Hexagonal SrCdOTe from first principles

SrCdOTe was derived from SrZnOTe (P63mc; itself a constructed crystal) by replacing Zn by Cd.

r2SCAN: meta-GGA DFT, gave the structure
HSE06: hybrid DFT, relaxed for itself
PBEsol: plane-wave DFT, relaxed for itself
SevenNet-l3i5: machine-learned potential, relaxed for itself

Computing times, on virtual CPUs of a shared AMD EPYC server
Method | k-points | One run
r2SCAN | 7×7×2 | 47 s on 1 CPU
PBEsol | 7×7×2 | 29 s on 1 CPU
r2SCAN+D3(BJ)-ATM | 7×7×2 | 19 s on 1 CPU
HSE06 | 5×5×2 | 53 s on 2 CPUs
HISS | 5×5×2 | 57 s on 2 CPUs
SevenNet-l3i5 | n/a | under 1 s on 1 CPU
One run is the wall time to compute the 8-atom cell from scratch, at fixed geometry with those k-points, plus any analysis of its bands, orbitals and charges, which differs between methods. Semilocal runs correct the energies, forces and stresses of HSE06 and HISS for a coarse k-mesh, and a single run's time leaves them out.

Spin-orbit coupling is left out of the properties listed below, though the crystal holds Te. The HSE06 k-mesh is coarse, which can put its gap about 0.05 eV off.

The crystal is hexagonal, P63mc (No. 186), with a = 4.292 Å, c = 13.018 Å. Its sites are O 2a (0, 0, 0.0368); Cd 2a (0, 0, 0.2000); Sr 2b (2/3, 1/3, 0.4958); Te 2b (1/3, 2/3, 0.2997). Sr has 3 O at 2.53 Å; Cd has 1 O at 2.13 and 3 Te at 2.80 Å.

Property | Method and value
Band gap (eV) | r2SCAN gives 1.70, HSE06 gives 2.03, PBEsol gives 1.15
Formation energy (eV/atom) | r2SCAN gives −1.691, HSE06 gives −1.591, PBEsol gives −1.513, SevenNet-l3i5 gives −1.525
Volume per atom (Å³) | r2SCAN gives 25.96, HSE06 gives 26.01, PBEsol gives 25.13, SevenNet-l3i5 gives 26.61
Mean static permittivity | r2SCAN gives 11.7
Bulk modulus (GPa) | HSE06 gives 46, PBEsol gives 47, SevenNet-l3i5 gives 42
Harmonic-mean electron mass (m_e) | r2SCAN gives 0.219, HSE06 gives 0.217, PBEsol gives 0.175
Harmonic-mean hole mass (m_e) | r2SCAN gives 0.36, HSE06 gives 0.34, PBEsol gives 0.30
Mean electronic permittivity | r2SCAN gives 5.48

In r2SCAN the gap is direct; the valence edge is mainly Te p.

At 0 K, r2SCAN finds no imaginary vibration at the zone centre.